Relaxed structures from a DFT study of the aqueous oxidation of the Ge-H bond of GeH3-H by HO2⁻; 3 further explicit waters, one-step oxidation

They can include metastable forms and fragments. Learned potentials proposed many of the starting structures.

The reactants' complex (1 Ge, 11 H and 5 O atoms, charge -1, singlet), relaxed in B3LYP-D4 in a continuum of water:
17
pbc="F F F"
Ge 0.752 0.836 -2.51
H 1.431 0.979 -3.884
O -1.005 -1.564 0.201
O -0.483 -0.45 0.993
O 2.135 -0.67 0.918
O -1.104 -1.117 3.462
O -1.934 1.632 0.328
H 0.467 -0.654 -2.244
H 1.68 1.389 -1.417
H -0.573 1.618 -2.511
H -1.368 0.831 0.57
H 2.406 -0.18 0.128
H 1.129 -0.582 0.934
H -0.855 -0.877 2.514
H -0.388 -1.692 3.767
H -1.638 1.881 -0.56
H -0.652 -1.38 -0.687

The products' complex (1 Ge, 11 H and 5 O atoms, charge -1, singlet), relaxed in B3LYP-D4 in a continuum of water:
17
pbc="F F F"
Ge -0.923 2.124 0.638
H -1.402 -0.203 -0.983
O -0.414 0.529 0.05
O -2.016 -0.673 -1.637
O 2.357 -1.93 0.343
O -0.002 -1.372 1.757
O 1.82 0.323 -1.241
H -2.28 2.518 -0.001
H -1.086 2.095 2.18
H 0.136 3.192 0.264
H -1.589 -1.526 -1.803
H 2.267 -1.178 -0.285
H 1.546 -1.847 0.895
H -0.717 -2.013 1.629
H -0.209 -0.61 1.11
H 1.584 0.124 -2.159
H 0.928 0.448 -0.759
